Relaxed structures from a DFT study of interstitial H at the 1/2⟨110⟩ 60° dislocation in Al (Fm-3m)

They can include metastable forms and reference structures, such as a clean host or a free molecule. Learned potentials proposed many of the starting structures, and made any amorphous part.

The defect in the dipole's cell (Al630H), relaxed in PBEsol with the first 420 atoms held:
631
Lattice="43.3893 0 -0.7098 1.2841 27.7781 0.7352 0 0 8.5178" pbc="T T T"
Al 42.283 10.453 -0.291
Al 39.009 12.646 -0.262
Al 40.767 8.048 -0.192
Al 37.442 10.248 -0.186
Al 34.174 12.468 -0.155
Al 36.067 0.99 -0.058
Al 32.639 3.179 -0.118
Al 37.671 3.33 -0.068
Al 29.294 5.449 -0.14
Al 34.268 5.519 -0.109
Al 39.254 5.678 -0.104
Al 26.018 7.792 -0.125
Al 30.944 7.769 -0.119
Al 21.109 7.94 -0.125
Al 35.867 7.873 -0.133
Al 27.684 10.086 -0.096
Al 32.569 10.109 -0.125
Al 22.811 10.21 -0.08
Al 41.154 1.187 -0.003
Al 42.734 3.523 -0.03
Al 2.209 8.272 0.344
Al 3.698 10.674 0.251
Al 0.896 5.864 0.652
Al 2.873 1.386 0.794
Al 4.491 3.717 0.83
Al 37.713 21.954 0.808
Al 39.265 24.295 0.781
Al 44.328 24.488 0.819
Al 40.845 26.63 0.753
Al 41.233 19.77 0.943
Al 42.745 22.14 0.854
Al 8.019 1.49 0.991
Al 42.991 15.171 1.014
Al 39.718 17.365 1.043
Al 13.153 1.408 1.09
Al 9.747 3.768 1.118
Al 6.125 5.994 1.135
Al 41.42 12.756 1.096
Al 38.171 14.949 1.142
Al 14.944 3.61 1.175
Al 21.814 5.596 1.242
Al 43.195 8.152 1.166
Al 39.868 10.345 1.187
Al 36.594 12.546 1.214
Al 35.153 3.246 1.332
Al 31.78 5.468 1.298
Al 36.758 5.592 1.316
Al 16.768 5.804 1.251
Al 41.759 5.77 1.322
Al 11.492 6.012 1.274
Al 28.48 7.762 1.299
Al 33.406 7.808 1.298
Al 23.559 7.853 1.292
Al 18.676 8.045 1.302
Al 38.322 7.954 1.264
Al 13.914 8.303 1.338
Al 25.244 10.131 1.331
Al 30.127 10.079 1.312
Al 35.008 10.167 1.269
Al 31.75 12.417 1.305
Al 38.609 1.086 1.392
Al 40.196 3.424 1.367
Al 9.278 8.399 1.398
Al 20.391 10.314 1.353
Al 15.6 10.571 1.396
Al 17.28 12.84 1.433
Al 10.841 10.766 1.463
Al 12.485 13.056 1.479
Al 14.131 15.335 1.505
Al 9.285 15.421 1.545
Al 2.543 26.828 1.519
Al 4.59 8.361 1.597
Al 6.091 10.733 1.584
Al 7.673 13.087 1.55
Al 4.438 15.35 1.617
Al 1.169 17.57 1.647
Al 6.042 17.709 1.586
Al 10.927 17.733 1.557
Al 2.744 19.945 1.594
Al 12.593 20.028 1.586
Al 7.667 20.05 1.58
Al 4.342 22.299 1.57
Al 14.298 22.302 1.631
Al 9.317 22.37 1.6
Al 5.97 24.639 1.578
Al 7.621 26.969 1.622
Al 2.851 12.971 1.67
Al 10.992 24.67 1.651
Al 12.698 26.944 1.728
Al 1.298 10.569 1.763
Al 1.9 3.621 2.147
Al 38.295 26.529 2.14
Al 0.314 1.288 2.159
Al 3.465 5.945 2.217
Al 41.802 24.394 2.223
Al 43.389 26.731 2.198
Al 5.437 1.463 2.298
Al 43.678 19.864 2.326
Al 40.24 22.048 2.268
Al 7.12 3.751 2.441
Al 43.83 12.869 2.449
Al 42.132 17.473 2.403
Al 38.805 19.665 2.425
Al 10.59 1.477 2.476
Al 42.283 10.453 2.548
Al 40.58 15.061 2.495
Al 37.313 17.248 2.538
Al 17.508 3.488 2.596
Al 12.357 3.721 2.583
Al 40.767 8.048 2.648
Al 39.009 12.646 2.577
Al 35.76 14.847 2.631
Al 32.639 3.179 2.722
Al 29.294 5.449 2.7
Al 34.268 5.519 2.73
Al 19.304 5.694 2.663
Al 39.254 5.678 2.736
Al 14.176 5.92 2.684
Al 8.78 6.023 2.666
Al 26.018 7.792 2.714
Al 30.943 7.769 2.72
Al 21.109 7.94 2.714
Al 35.867 7.873 2.706
Al 16.274 8.166 2.736
Al 27.684 10.086 2.743
Al 32.569 10.109 2.714
Al 37.442 10.248 2.653
Al 34.174 12.468 2.684
Al 36.067 0.99 2.781
Al 41.154 1.187 2.837
Al 37.671 3.33 2.771
Al 42.734 3.523 2.809
Al 11.592 8.408 2.785
Al 22.811 10.21 2.76
Al 17.988 10.436 2.791
Al 13.221 10.698 2.846
Al 19.672 12.708 2.832
Al 6.946 8.365 2.88
Al 8.466 10.761 2.934
Al 14.886 12.964 2.875
Al 10.078 13.096 2.929
Al 16.541 15.235 2.907
Al 11.711 15.399 2.942
Al 5.264 13.044 3.023
Al 6.861 15.402 2.995
Al 3.602 17.651 3.031
Al 8.484 17.739 2.988
Al 13.367 17.689 2.969
Al 5.204 20.01 3.003
Al 10.131 20.057 3.002
Al 1.852 22.226 2.984
Al 6.83 22.35 3.002
Al 11.806 22.353 3.037
Al 3.457 24.572 2.968
Al 8.481 24.676 3.034
Al 5.082 26.911 2.983
Al 3.698 10.674 3.091
Al 2.017 15.271 3.087
Al 13.506 24.626 3.097
Al 10.161 26.978 3.105
Al 2.209 8.272 3.184
Al 15.237 26.868 3.173
Al 0.896 5.864 3.491
Al 2.873 1.386 3.633
Al 37.713 21.954 3.647
Al 39.265 24.295 3.62
Al 40.845 26.63 3.592
Al 4.491 3.717 3.669
Al 42.745 22.14 3.694
Al 44.328 24.488 3.658
Al 8.019 1.49 3.83
Al 41.233 19.77 3.782
Al 13.153 1.408 3.929
Al 41.42 12.756 3.935
Al 42.991 15.171 3.853
Al 39.718 17.365 3.882
Al 14.944 3.61 4.014
Al 9.747 3.768 3.958
Al 6.125 5.994 3.974
Al 43.195 8.152 4.005
Al 39.868 10.345 4.027
Al 38.171 14.949 3.981
Al 31.78 5.468 4.137
Al 21.814 5.596 4.082
Al 16.768 5.804 4.09
Al 11.492 6.012 4.114
Al 28.48 7.762 4.138
Al 33.406 7.808 4.137
Al 23.559 7.853 4.131
Al 18.676 8.045 4.142
Al 38.322 7.954 4.104
Al 35.008 10.167 4.108
Al 31.75 12.417 4.145
Al 36.594 12.546 4.053
Al 38.609 1.086 4.231
Al 35.153 3.246 4.171
Al 40.196 3.424 4.206
Al 36.758 5.592 4.155
Al 41.759 5.77 4.161
Al 13.914 8.303 4.177
Al 9.278 8.399 4.238
Al 25.244 10.131 4.17
Al 30.127 10.079 4.152
Al 20.391 10.314 4.192
Al 15.6 10.571 4.235
Al 10.841 10.766 4.302
Al 17.28 12.84 4.272
Al 12.485 13.056 4.318
Al 14.131 15.335 4.344
Al 4.59 8.361 4.436
Al 6.091 10.733 4.423
Al 7.673 13.087 4.389
Al 9.285 15.421 4.384
Al 6.042 17.709 4.425
Al 10.927 17.733 4.397
Al 2.744 19.945 4.433
Al 12.593 20.028 4.425
Al 7.667 20.05 4.419
Al 4.342 22.299 4.409
Al 9.317 22.37 4.44
Al 5.97 24.639 4.417
Al 2.543 26.828 4.358
Al 2.851 12.971 4.509
Al 4.438 15.35 4.456
Al 1.169 17.57 4.487
Al 14.298 22.302 4.47
Al 10.992 24.67 4.49
Al 7.621 26.969 4.461
Al 1.298 10.569 4.602
Al 12.698 26.944 4.567
Al 0.314 1.288 4.998
Al 1.9 3.621 4.986
Al 38.295 26.529 4.98
Al 43.389 26.731 5.037
Al 5.437 1.463 5.137
Al 3.465 5.945 5.056
Al 40.24 22.048 5.107
Al 41.802 24.394 5.062
Al 42.132 17.473 5.243
Al 43.678 19.864 5.165
Al 10.59 1.477 5.316
Al 7.12 3.751 5.281
Al 43.83 12.869 5.289
Al 40.58 15.061 5.334
Al 38.805 19.665 5.265
Al 17.508 3.488 5.436
Al 12.357 3.721 5.422
Al 42.283 10.453 5.387
Al 39.009 12.646 5.417
Al 37.313 17.248 5.377
Al 29.294 5.449 5.539
Al 19.304 5.694 5.502
Al 14.176 5.92 5.523
Al 8.78 6.023 5.506
Al 35.867 7.873 5.545
Al 40.767 8.048 5.487
Al 37.442 10.248 5.493
Al 34.174 12.468 5.523
Al 35.76 14.847 5.471
Al 36.067 0.99 5.62
Al 32.639 3.179 5.561
Al 37.671 3.33 5.61
Al 42.734 3.523 5.648
Al 34.268 5.519 5.57
Al 39.254 5.678 5.575
Al 26.018 7.792 5.553
Al 30.944 7.769 5.56
Al 21.109 7.94 5.553
Al 16.274 8.166 5.576
Al 11.592 8.408 5.624
Al 27.684 10.086 5.582
Al 32.569 10.109 5.554
Al 22.811 10.21 5.599
Al 17.988 10.436 5.63
Al 41.154 1.187 5.676
Al 6.946 8.365 5.72
Al 13.221 10.698 5.685
Al 19.672 12.708 5.671
Al 14.886 12.964 5.714
Al 16.541 15.235 5.746
Al 8.466 10.761 5.773
Al 10.078 13.096 5.768
Al 6.861 15.402 5.835
Al 11.711 15.399 5.781
Al 8.484 17.739 5.827
Al 13.367 17.689 5.809
Al 5.204 20.01 5.842
Al 10.131 20.057 5.841
Al 1.852 22.226 5.823
Al 6.83 22.35 5.841
Al 3.457 24.572 5.807
Al 5.082 26.911 5.823
Al 3.698 10.674 5.93
Al 5.264 13.044 5.863
Al 2.017 15.271 5.926
Al 3.602 17.651 5.871
Al 11.806 22.353 5.877
Al 13.506 24.626 5.936
Al 8.481 24.676 5.873
Al 10.161 26.978 5.945
Al 2.209 8.272 6.023
Al 15.237 26.868 6.012
Al 0.896 5.864 6.33
Al 40.845 26.63 6.432
Al 2.873 1.386 6.472
Al 4.491 3.717 6.508
Al 37.713 21.954 6.486
Al 42.745 22.14 6.533
Al 39.265 24.295 6.459
Al 44.328 24.488 6.497
Al 41.233 19.77 6.622
Al 8.019 1.49 6.669
Al 42.991 15.171 6.692
Al 39.718 17.365 6.722
Al 13.153 1.408 6.769
Al 9.747 3.768 6.797
Al 6.125 5.994 6.814
Al 43.195 8.152 6.845
Al 41.42 12.756 6.775
Al 38.171 14.949 6.82
Al 14.944 3.61 6.853
Al 21.814 5.596 6.921
Al 16.768 5.804 6.929
Al 38.322 7.954 6.943
Al 35.008 10.167 6.948
Al 39.868 10.345 6.866
Al 36.594 12.546 6.893
Al 35.153 3.246 7.01
Al 40.196 3.424 7.046
Al 31.78 5.468 6.976
Al 36.758 5.592 6.995
Al 41.759 5.77 7
Al 11.493 6.012 6.953
Al 28.48 7.762 6.977
Al 33.406 7.808 6.976
Al 23.559 7.853 6.971
Al 18.676 8.045 6.981
Al 13.914 8.303 7.016
Al 25.244 10.131 7.01
Al 30.127 10.079 6.991
Al 20.391 10.314 7.032
Al 31.75 12.417 6.984
Al 38.609 1.086 7.071
Al 9.278 8.399 7.077
Al 15.6 10.571 7.074
Al 10.841 10.766 7.142
Al 17.28 12.84 7.112
Al 7.673 13.087 7.228
Al 12.485 13.056 7.157
Al 14.131 15.335 7.183
Al 9.285 15.421 7.223
Al 10.927 17.733 7.236
Al 4.342 22.299 7.248
Al 2.543 26.828 7.197
Al 4.59 8.361 7.275
Al 6.091 10.733 7.262
Al 2.851 12.971 7.348
Al 4.438 15.35 7.295
Al 1.169 17.57 7.326
Al 6.042 17.709 7.265
Al 2.744 19.945 7.273
Al 12.593 20.028 7.264
Al 7.667 20.05 7.258
Al 14.298 22.302 7.31
Al 9.317 22.37 7.279
Al 5.97 24.639 7.256
Al 10.992 24.67 7.33
Al 7.621 26.969 7.301
Al 1.298 10.569 7.442
Al 12.698 26.944 7.406
Al 0.314 1.288 7.838
Al 1.9 3.621 7.826
Al 38.295 26.529 7.819
Al 3.465 5.945 7.895
Al 40.24 22.048 7.947
Al 41.802 24.394 7.901
Al 43.389 26.731 7.876
Al 5.437 1.463 7.977
Al 43.678 19.864 8.005
Al 7.12 3.751 8.12
Al 43.83 12.869 8.128
Al 42.132 17.473 8.082
Al 38.805 19.665 8.104
Al 10.59 1.477 8.155
Al 40.58 15.061 8.174
Al 37.313 17.248 8.217
Al 17.508 3.488 8.275
Al 12.357 3.721 8.262
Al 19.304 5.694 8.341
Al 8.78 6.023 8.345
Al 35.76 14.847 8.31
Al 14.176 5.92 8.362
Al 16.274 8.166 8.415
Al 11.592 8.408 8.464
Al 17.988 10.436 8.47
Al 13.221 10.698 8.524
Al 19.672 12.708 8.511
Al 6.946 8.365 8.559
Al 8.466 10.761 8.613
Al 14.886 12.964 8.553
Al 10.078 13.096 8.607
Al 16.541 15.235 8.586
Al 11.711 15.399 8.621
Al 13.367 17.689 8.648
Al 3.457 24.572 8.647
Al 5.264 13.044 8.702
Al 6.861 15.402 8.674
Al 3.602 17.651 8.71
Al 8.484 17.739 8.667
Al 5.204 20.01 8.681
Al 10.131 20.057 8.68
Al 1.852 22.226 8.663
Al 6.83 22.35 8.681
Al 11.806 22.353 8.716
Al 8.481 24.676 8.713
Al 5.082 26.911 8.662
Al 2.017 15.271 8.766
Al 13.506 24.626 8.776
Al 10.161 26.978 8.784
Al 15.237 26.868 8.852
Al 25.913 0.871 -0.258
Al 20.831 1.054 -0.302
Al 30.991 0.854 -0.155
Al 27.617 3.15 -0.185
Al 22.585 3.27 -0.23
Al 24.313 5.517 -0.168
Al 29.325 12.396 -0.084
Al 30.938 14.731 -0.089
Al 24.48 12.484 -0.045
Al 26.125 14.761 -0.019
Al 29.33 19.422 0.054
Al 27.148 21.784 0.183
Al 23.681 24.198 0.286
Al 32.534 21.826 0.359
Al 28.882 24.041 0.361
Al 25.47 26.388 0.383
Al 30.598 26.328 0.487
Al 34.137 24.111 0.64
Al 35.744 26.437 0.67
Al 23.377 0.947 1.131
Al 18.275 1.177 1.11
Al 36.402 19.546 1.114
Al 28.451 0.839 1.204
Al 25.104 3.192 1.207
Al 20.054 3.371 1.181
Al 34.913 17.143 1.208
Al 33.532 0.911 1.319
Al 30.128 3.144 1.269
Al 26.805 5.466 1.264
Al 33.348 14.774 1.277
Al 26.901 12.419 1.358
Al 22.07 12.584 1.393
Al 28.533 14.721 1.371
Al 23.722 14.851 1.425
Al 30.141 17.057 1.361
Al 31.666 19.447 1.41
Al 18.938 15.112 1.468
Al 25.382 17.112 1.452
Al 20.618 17.382 1.508
Al 15.798 17.61 1.54
Al 27.011 19.384 1.502
Al 22.329 19.65 1.562
Al 17.495 19.88 1.585
Al 29.913 21.797 1.634
Al 24.45 21.894 1.623
Al 19.292 22.128 1.633
Al 26.278 24.068 1.747
Al 21.105 24.334 1.702
Al 16.026 24.551 1.694
Al 28.024 26.335 1.835
Al 22.904 26.516 1.78
Al 17.784 26.764 1.767
Al 31.523 24.078 1.888
Al 33.186 26.366 2.011
Al 35.155 21.874 2.091
Al 36.714 24.199 2.155
Al 20.83 1.055 2.537
Al 15.715 1.298 2.524
Al 25.916 0.877 2.579
Al 22.585 3.269 2.609
Al 30.993 0.854 2.684
Al 27.619 3.148 2.654
Al 24.313 5.516 2.671
Al 30.938 14.732 2.75
Al 32.518 17.084 2.712
Al 34.021 19.455 2.694
Al 29.326 12.396 2.755
Al 24.48 12.482 2.795
Al 26.125 14.76 2.821
Al 27.767 17.049 2.835
Al 21.331 14.98 2.866
Al 23.006 17.248 2.902
Al 18.215 17.504 2.946
Al 29.332 19.421 2.89
Al 24.693 19.518 2.962
Al 19.923 19.772 2.995
Al 15.05 19.966 3.008
Al 27.307 21.761 2.967
Al 21.786 22.012 3.037
Al 16.791 22.225 3.057
Al 23.676 24.205 3.127
Al 18.555 24.451 3.121
Al 32.519 21.827 3.198
Al 28.884 24.061 3.207
Al 25.462 26.417 3.219
Al 20.339 26.644 3.194
Al 30.606 26.335 3.325
Al 34.134 24.109 3.48
Al 35.744 26.436 3.509
Al 18.275 1.176 3.949
Al 28.456 0.845 4.044
Al 23.375 0.953 3.973
Al 25.105 3.191 4.047
Al 20.054 3.371 4.02
Al 34.913 17.143 4.047
Al 36.402 19.546 3.954
Al 30.13 3.146 4.108
Al 26.805 5.465 4.103
Al 33.348 14.774 4.116
Al 33.531 0.91 4.158
Al 26.901 12.417 4.196
Al 22.07 12.584 4.232
Al 28.533 14.721 4.21
Al 30.142 17.057 4.201
Al 23.723 14.854 4.264
Al 18.938 15.11 4.307
Al 25.384 17.121 4.29
Al 20.616 17.378 4.347
Al 27.018 19.408 4.349
Al 31.662 19.45 4.252
Al 15.797 17.61 4.38
Al 22.316 19.642 4.4
Al 17.498 19.881 4.425
Al 29.886 21.8 4.482
Al 24.227 21.861 4.456
Al 19.288 22.128 4.478
H 26.084 22.27 4.487
Al 21.1 24.334 4.544
Al 16.026 24.55 4.534
Al 26.272 24.137 4.582
Al 22.901 26.518 4.622
Al 17.784 26.764 4.606
Al 31.509 24.074 4.726
Al 28.035 26.358 4.677
Al 35.154 21.874 4.929
Al 33.184 26.363 4.85
Al 36.714 24.199 4.994
Al 25.917 0.876 5.423
Al 20.83 1.056 5.378
Al 15.715 1.298 5.362
Al 30.993 0.855 5.523
Al 27.619 3.149 5.493
Al 22.585 3.269 5.45
Al 24.313 5.516 5.51
Al 34.021 19.455 5.533
Al 29.326 12.396 5.594
Al 24.48 12.483 5.634
Al 30.938 14.732 5.589
Al 32.518 17.085 5.551
Al 26.125 14.761 5.658
Al 21.331 14.979 5.706
Al 27.766 17.053 5.672
Al 23.006 17.248 5.741
Al 29.332 19.422 5.738
Al 18.215 17.505 5.786
Al 24.691 19.517 5.796
Al 19.924 19.772 5.838
Al 15.05 19.966 5.847
Al 27.326 21.78 5.911
Al 21.783 22.014 5.906
Al 16.791 22.225 5.898
Al 32.518 21.829 6.035
Al 28.899 24.068 6.037
Al 23.673 24.198 5.965
Al 18.555 24.451 5.962
Al 20.34 26.643 6.033
Al 25.461 26.416 6.065
Al 30.609 26.337 6.167
Al 34.134 24.109 6.318
Al 35.743 26.436 6.348
Al 23.377 0.944 6.815
Al 18.274 1.177 6.788
Al 36.402 19.545 6.793
Al 28.45 0.841 6.885
Al 30.129 3.144 6.948
Al 25.104 3.191 6.887
Al 20.055 3.371 6.859
Al 26.804 5.466 6.943
Al 34.913 17.143 6.886
Al 33.531 0.911 6.997
Al 26.9 12.419 7.036
Al 28.533 14.721 7.048
Al 33.347 14.774 6.956
Al 30.141 17.057 7.041
Al 22.069 12.583 7.071
Al 23.722 14.852 7.102
Al 18.938 15.111 7.146
Al 25.383 17.115 7.128
Al 31.665 19.449 7.091
Al 20.619 17.382 7.186
Al 15.798 17.61 7.219
Al 27.006 19.394 7.187
Al 22.33 19.651 7.241
Al 17.495 19.88 7.265
Al 29.905 21.805 7.338
Al 24.448 21.889 7.29
Al 19.291 22.129 7.324
Al 26.274 24.072 7.396
Al 21.105 24.333 7.387
Al 16.025 24.551 7.373
Al 17.785 26.764 7.445
Al 28.027 26.334 7.516
Al 22.903 26.514 7.461
Al 31.525 24.078 7.567
Al 33.185 26.365 7.69
Al 35.159 21.873 7.769
Al 36.715 24.199 7.833
Al 15.715 1.299 8.202
Al 32.519 17.082 8.391
Al 34.024 19.452 8.371
Al 21.33 14.979 8.545
Al 27.767 17.046 8.511
Al 23.006 17.245 8.58
Al 18.217 17.506 8.625
Al 24.689 19.512 8.639
Al 19.928 19.775 8.675
Al 15.048 19.966 8.687
Al 21.852 22.015 8.729
Al 16.788 22.226 8.737
Al 18.558 24.452 8.8
Al 20.338 26.646 8.872

The defect in the perfect supercell (Al243H), relaxed in PBEsol with the first 33 atoms held:
244
Lattice="22.1298 0 1.4196 12.2943 20.8642 1.4196 0 0 8.5178" pbc="T T T"
Al 5.737 4.637 1.42
Al 9.016 9.273 1.42
Al 4.918 6.955 2.839
Al 6.557 9.273 2.839
Al 26.228 9.273 2.839
Al 13.114 11.591 2.839
Al 22.949 11.591 2.839
Al 19.671 13.91 2.839
Al 5.737 4.637 4.259
Al 9.016 9.273 4.259
Al 23.769 9.273 4.259
Al 20.491 11.591 4.259
Al 17.212 13.91 4.259
Al 4.918 6.955 5.679
Al 6.557 9.273 5.679
Al 26.228 9.273 5.679
Al 13.114 11.591 5.679
Al 22.949 11.591 5.679
Al 19.671 13.91 5.679
Al 5.737 4.637 7.098
Al 9.016 9.273 7.098
Al 23.769 9.273 7.098
Al 20.491 11.591 7.098
Al 17.212 13.91 7.098
Al 4.918 6.955 8.518
Al 6.557 9.273 8.518
Al 26.228 9.273 8.518
Al 13.114 11.591 8.518
Al 22.949 11.591 8.518
Al 19.671 13.91 8.518
Al 23.769 9.273 9.937
Al 20.491 11.591 9.937
Al 17.212 13.91 9.937
Al 2.464 0.001 1.418
Al 7.372 0.001 1.42
Al 4.098 2.32 1.42
Al 9.016 2.32 1.42
Al 13.941 2.312 1.414
Al 18.842 2.315 1.416
Al 10.655 4.636 1.418
Al 15.566 4.67 1.431
Al 7.377 6.955 1.42
Al 12.295 6.953 1.42
Al 17.215 6.965 1.422
Al 13.933 9.276 1.421
Al 10.655 11.588 1.42
Al 15.574 11.592 1.42
Al 12.295 13.907 1.419
Al 13.936 16.225 1.42
Al 0.021 -0.002 2.84
Al 4.917 0.001 2.839
Al 9.825 0 2.845
Al 1.639 2.322 2.839
Al 6.557 2.321 2.84
Al 11.478 2.318 2.839
Al 16.398 2.312 2.829
Al 21.31 2.319 2.838
Al 3.279 4.639 2.84
Al 8.197 4.638 2.839
Al 13.115 4.634 2.841
Al 18.031 4.636 2.84
Al 22.949 4.639 2.839
Al 9.835 6.954 2.839
Al 14.751 6.962 2.844
Al 19.671 6.956 2.839
Al 24.588 6.955 2.839
Al 11.474 9.272 2.84
Al 16.393 9.276 2.841
Al 21.311 9.273 2.838
Al 8.194 11.591 2.84
Al 18.032 11.593 2.839
Al 27.866 11.59 2.839
Al 9.836 13.904 2.837
Al 14.754 13.908 2.84
Al 24.588 13.908 2.84
Al 29.503 13.91 2.839
Al 11.478 16.221 2.839
Al 16.392 16.225 2.839
Al 21.308 16.224 2.84
Al 26.227 16.227 2.84
Al 31.147 16.223 2.838
Al 13.12 18.542 2.838
Al 18.03 18.546 2.839
Al 22.938 18.54 2.842
Al 32.786 18.542 2.839
Al 27.866 18.556 2.837
Al 24.554 20.859 2.85
Al 29.569 20.82 2.932
Al 2.463 0 4.261
Al 7.371 0.002 4.259
Al 12.298 -0.002 4.259
Al 4.097 2.32 4.259
Al 9.018 2.321 4.259
Al 13.947 2.31 4.258
Al 18.851 2.314 4.258
Al 10.654 4.638 4.259
Al 15.575 4.63 4.259
Al 20.489 4.636 4.258
Al 7.376 6.956 4.258
Al 12.294 6.952 4.258
Al 17.212 6.957 4.258
Al 22.13 6.954 4.258
Al 13.932 9.278 4.259
Al 18.852 9.275 4.258
Al 10.655 11.588 4.259
Al 15.573 11.593 4.259
Al 25.407 11.59 4.259
Al 12.295 13.908 4.26
Al 22.129 13.908 4.259
Al 27.046 13.907 4.259
Al 13.935 16.225 4.259
Al 18.85 16.227 4.259
Al 23.767 16.225 4.26
Al 28.684 16.226 4.258
Al 15.574 18.545 4.259
Al 20.486 18.545 4.26
Al 25.407 18.546 4.259
Al 30.341 18.515 4.274
Al 27.055 20.861 4.25
Al 31.999 20.857 4.273
Al 4.917 0.001 5.68
Al 9.826 0 5.673
Al 14.759 -0.002 5.687
Al 1.637 2.319 5.679
Al 6.556 2.32 5.678
Al 11.479 2.318 5.678
Al 16.397 2.311 5.688
Al 21.31 2.319 5.68
Al 3.278 4.638 5.678
Al 8.197 4.638 5.679
Al 13.116 4.633 5.677
Al 18.031 4.636 5.677
Al 22.949 4.638 5.678
Al 9.835 6.954 5.678
Al 14.752 6.962 5.672
Al 19.672 6.956 5.677
Al 24.589 6.956 5.678
Al 11.475 9.271 5.678
Al 16.394 9.276 5.677
Al 21.311 9.273 5.679
Al 8.195 11.591 5.679
Al 18.033 11.592 5.678
Al 27.866 11.591 5.679
Al 9.835 13.904 5.682
Al 14.755 13.908 5.679
Al 24.588 13.909 5.679
Al 29.503 13.908 5.679
Al 11.477 16.221 5.679
Al 16.393 16.227 5.679
Al 21.309 16.226 5.679
Al 26.228 16.229 5.679
Al 31.151 16.207 5.679
Al 13.121 18.542 5.68
Al 18.03 18.545 5.679
Al 22.947 18.544 5.679
Al 27.87 18.546 5.68
Al 32.801 18.533 5.679
Al 29.52 20.853 5.678
Al 2.462 0.001 7.098
Al 7.372 0.001 7.097
Al 4.099 2.32 7.098
Al 9.016 2.32 7.098
Al 13.94 2.312 7.103
Al 18.842 2.315 7.101
Al 10.655 4.636 7.098
Al 20.491 4.636 7.096
Al 15.566 4.672 7.087
Al 7.377 6.954 7.098
Al 12.295 6.954 7.097
Al 17.215 6.965 7.095
Al 22.13 6.953 7.097
Al 13.933 9.277 7.097
Al 18.853 9.276 7.098
Al 10.655 11.588 7.099
Al 15.574 11.592 7.098
Al 25.407 11.59 7.098
Al 12.295 13.907 7.1
Al 22.129 13.909 7.098
Al 27.046 13.907 7.098
Al 13.936 16.225 7.098
Al 18.851 16.227 7.098
Al 23.766 16.225 7.098
Al 28.684 16.226 7.1
Al 15.574 18.544 7.099
Al 20.486 18.545 7.097
Al 25.406 18.545 7.098
Al 30.342 18.515 7.084
Al 12.298 20.862 7.1
Al 31.999 20.857 7.084
Al 29.568 20.819 8.425
Al 4.918 0.002 8.517
Al 9.822 0 8.517
H 16.394 0.585 8.517
Al 1.637 2.32 8.516
Al 6.556 2.32 8.518
Al 11.475 2.317 8.518
Al 21.3 2.317 8.517
Al 16.391 2.449 8.517
Al 3.278 4.638 8.518
Al 8.197 4.637 8.517
Al 13.115 4.636 8.517
Al 22.947 4.636 8.518
Al 18.046 4.671 8.518
Al 9.837 6.955 8.518
Al 14.75 6.966 8.518
Al 19.677 6.963 8.517
Al 24.588 6.955 8.518
Al 11.475 9.272 8.518
Al 16.393 9.275 8.518
Al 21.313 9.275 8.518
Al 8.195 11.59 8.518
Al 18.032 11.592 8.518
Al 27.866 11.59 8.518
Al 9.836 13.906 8.519
Al 14.754 13.909 8.518
Al 24.588 13.908 8.517
Al 29.504 13.91 8.52
Al 11.476 16.225 8.518
Al 16.392 16.226 8.518
Al 21.308 16.224 8.517
Al 26.227 16.228 8.517
Al 31.146 16.223 8.521
Al 13.116 18.544 8.518
Al 18.03 18.545 8.518
Al 22.938 18.539 8.515
Al 32.787 18.543 8.518
Al 27.866 18.556 8.52
Al 24.555 20.86 8.506
Al 20.489 4.636 9.938
Al 22.13 6.954 9.938
Al 18.852 9.276 9.937
Al 25.407 11.591 9.938
Al 22.129 13.906 9.937
Al 27.047 13.911 9.938
Al 18.851 16.226 9.937
Al 23.762 16.218 9.937
Al 28.684 16.237 9.938
Al 15.573 18.544 9.936
Al 20.488 18.546 9.937
Al 25.379 18.521 9.937
Al 30.324 18.553 9.938
Al 26.928 20.821 9.936
Al 12.299 20.862 9.935
Al 31.96 20.861 9.938
